Relaxed surfaces of Co2FeSi (Fm-3m)

Miller indices refer to the conventional cell with roughly a = 5.6 Å. A slab's termination, or an adsorbate's site, needn't be the most stable one. Unless it was free, the lattice is the bulk crystal's, which may come from another functional.

A (110) slab (12 Co, 6 Fe and 6 Si atoms, net moment 34.3 μB), relaxed in r2SCAN:
24
Lattice="3.9601 0 0 0 5.6004 0 0 0 24.0401" pbc="T T F"
Fe 0 0 7.06
Si 0 2.8 7.068
Co 1.98 1.438 7.161
Co 1.98 4.162 7.161
Si 1.98 0 9.019
Co 0 1.392 9.076
Fe 1.98 2.8 9.069
Co 0 4.208 9.076
Fe 0 0 11.033
Co 1.98 1.39 11.042
Si 0 2.8 11.029
Co 1.98 4.21 11.042
Si 1.98 0 13.011
Co 0 1.41 12.998
Fe 1.98 2.8 13.007
Co 0 4.19 12.998
Fe 0 0 14.971
Co 1.98 1.408 14.964
Si 0 2.8 15.021
Co 1.98 4.193 14.964
Co 0 1.362 16.879
Co 0 4.238 16.879
Si 1.98 0 16.972
Fe 1.98 2.8 16.98

A (331) slab (32 Co, 16 Fe and 16 Si atoms, net moment 91.5 μB), relaxed in r2SCAN:
64
Lattice="7.9201 0 0 1.98 8.6307 0 0 0 24.4185" pbc="T T F"
Fe 1.982 8.566 7.224
Co 3.926 7.144 7.561
Co 7.948 7.146 7.555
Si 1.986 5.826 7.722
Si 5.934 5.844 7.775
Co 3.96 4.573 8.138
Co 7.924 4.594 8.139
Fe 1.956 3.181 8.328
Fe 5.963 3.171 8.33
Co 7.917 1.787 8.726
Co 3.959 1.856 8.771
Si 2.014 0.496 8.891
Si 5.905 0.494 8.895
Co 5.941 7.742 9.277
Co 1.978 7.708 9.367
Fe 3.966 6.367 9.704
Fe 7.912 6.364 9.702
Co 1.983 4.992 10.002
Co 5.934 4.981 10.008
Si 3.955 3.637 10.269
Si 7.924 3.636 10.263
Co 1.978 2.277 10.609
Co 5.943 2.281 10.598
Fe 3.959 0.899 10.909
Fe 7.923 0.905 10.93
Co 3.958 8.203 11.244
Co 7.922 8.199 11.24
Si 5.938 6.833 11.541
Si 1.982 6.807 11.593
Co 3.964 5.447 11.922
Co 7.916 5.442 11.92
Fe 1.981 4.091 12.205
Fe 5.939 4.086 12.213
Co 3.956 2.729 12.496
Co 7.925 2.734 12.499
Si 5.938 1.369 12.826
Si 1.982 1.343 12.877
Co 1.978 8.608 13.178
Co 5.942 8.604 13.174
Fe 3.962 7.278 13.51
Fe 7.918 7.271 13.488
Co 1.977 5.896 13.821
Co 5.942 5.9 13.809
Si 3.965 4.539 14.15
Si 7.916 4.54 14.156
Co 1.986 3.195 14.41
Co 5.937 3.185 14.416
Fe 3.954 1.81 14.715
Fe 7.928 1.813 14.717
Co 1.979 0.434 15.141
Co 5.942 0.469 15.051
Si 2.015 7.682 15.524
Si 5.906 7.681 15.528
Co 3.961 6.321 15.648
Co 7.923 6.39 15.693
Fe 1.957 5.006 16.089
Fe 5.964 4.995 16.091
Co 3.96 3.604 16.28
Co 7.917 3.582 16.28
Si 1.986 2.333 16.643
Si 5.934 2.351 16.697
Co 3.994 1.033 16.858
Co 7.893 1.031 16.864
Fe 7.918 8.241 17.194

A (211) slab (18 Co, 9 Fe and 9 Si atoms, net moment 52.2 μB), relaxed in r2SCAN:
36
Lattice="3.9601 0 0 0 9.7001 0 0 0 23.2854" pbc="T T F"
Fe 0 0.072 7.132
Co 0 2.551 7.23
Si 0 4.914 7.192
Co 0 7.265 7.191
Si 1.98 1.615 8.104
Fe 1.98 6.429 8.121
Co 1.98 4.017 8.249
Co 1.98 8.898 8.19
Co 0 0.81 9.35
Si 0 8.058 9.345
Fe 0 3.245 9.409
Co 0 5.657 9.424
Co 1.98 2.408 10.512
Si 1.98 4.843 10.495
Co 1.98 7.264 10.497
Fe 1.98 9.693 10.474
Si 0 1.617 11.643
Fe 0 6.467 11.643
Co 0 8.886 11.607
Co 0 4.047 11.679
Co 1.98 0.825 12.773
Fe 1.98 3.24 12.811
Co 1.98 5.669 12.788
Si 1.98 8.091 12.79
Co 0 2.423 13.935
Si 0 4.875 13.94
Co 0 7.277 13.862
Fe 0 9.689 13.876
Co 1.98 8.916 15.036
Co 1.98 4.035 15.095
Si 1.98 1.618 15.181
Fe 1.98 6.505 15.164
Co 0 0.683 16.055
Co 0 5.668 16.094
Si 0 8.019 16.093
Fe 0 3.161 16.153

A (210) slab (36 Co, 18 Fe and 18 Si atoms, net moment 103.1 μB), relaxed in r2SCAN:
72
Lattice="5.6004 0 0 0 12.5228 0 0 0 25.4105" pbc="T T F"
Fe 0 0.002 7.15
Si 2.8 12.419 7.224
Co 1.349 4.363 7.827
Co 4.251 4.363 7.827
Co 1.394 10.661 7.828
Co 4.206 10.661 7.828
Fe 2.8 2.51 8.241
Si 0 2.527 8.348
Fe 0 8.741 8.32
Si 2.8 8.768 8.33
Co 1.384 0.633 8.985
Co 4.216 0.633 8.985
Co 1.432 6.885 8.992
Co 4.168 6.885 8.992
Si 2.8 5.008 9.539
Fe 0 5.045 9.557
Si 0 11.265 9.612
Fe 2.8 11.268 9.626
Co 1.415 3.104 10.22
Co 4.186 3.104 10.22
Co 1.39 9.388 10.233
Co 4.211 9.388 10.233
Si 2.8 1.245 10.835
Fe 0 1.26 10.839
Si 0 7.483 10.787
Fe 2.8 7.508 10.815
Co 1.41 5.632 11.473
Co 4.191 5.632 11.473
Co 1.392 11.903 11.486
Co 4.208 11.903 11.486
Si 0 3.761 12.053
Fe 2.8 3.759 12.062
Fe 0 10.012 12.096
Si 2.8 10.01 12.087
Co 1.402 1.878 12.705
Co 4.199 1.878 12.705
Co 1.388 8.14 12.705
Co 4.212 8.14 12.705
Fe 0 6.268 13.315
Si 2.8 6.269 13.324
Fe 2.8 12.521 13.348
Si 0 12.519 13.357
Co 1.392 4.377 13.925
Co 4.208 4.377 13.925
Co 1.41 10.648 13.937
Co 4.191 10.648 13.937
Fe 0 2.497 14.571
Si 2.8 2.512 14.575
Si 0 8.797 14.624
Fe 2.8 8.771 14.596
Co 1.415 0.653 15.191
Co 4.186 0.653 15.191
Co 1.39 6.891 15.178
Co 4.211 6.891 15.178
Si 0 5.014 15.798
Fe 2.8 5.012 15.784
Fe 0 11.234 15.854
Si 2.8 11.272 15.871
Co 1.384 3.124 16.426
Co 4.216 3.124 16.426
Co 1.432 9.394 16.418
Co 4.168 9.394 16.418
Si 0 1.229 17.062
Fe 0 7.538 17.091
Si 2.8 7.512 17.08
Fe 2.8 1.247 17.169
Co 1.394 5.619 17.583
Co 4.206 5.619 17.583
Co 1.349 11.917 17.584
Co 4.251 11.917 17.584
Si 2.8 3.861 18.186
Fe 0 3.755 18.261
